Relaxed crystal structures

Re2Tc (R-3m), relaxed in r2SCAN:
{"group": "R-3m", "cell": {"a": 2.753, "c": 19.954}, "sites": [["Re", "6c", 0, 0, 0.2226], ["Tc", "3a", 0, 0, 0]]}

Y2Th (R-3m), relaxed in r2SCAN:
{"group": "R-3m", "cell": {"a": 3.62, "c": 25.75}, "sites": [["Y", "6c", 0, 0, 0.2243], ["Th", "3a", 0, 0, 0]]}

YSc2 (R-3m), relaxed in r2SCAN:
{"group": "R-3m", "cell": {"a": 3.406, "c": 24.692}, "sites": [["Y", "3a", 0, 0, 0], ["Sc", "6c", 0, 0, 0.2197]]}

Lu2Y (R-3m), relaxed in r2SCAN:
{"group": "R-3m", "cell": {"a": 3.527, "c": 25.728}, "sites": [["Y", "3a", 0, 0, 0], ["Lu", "6c", 0, 0, 0.2203]]}
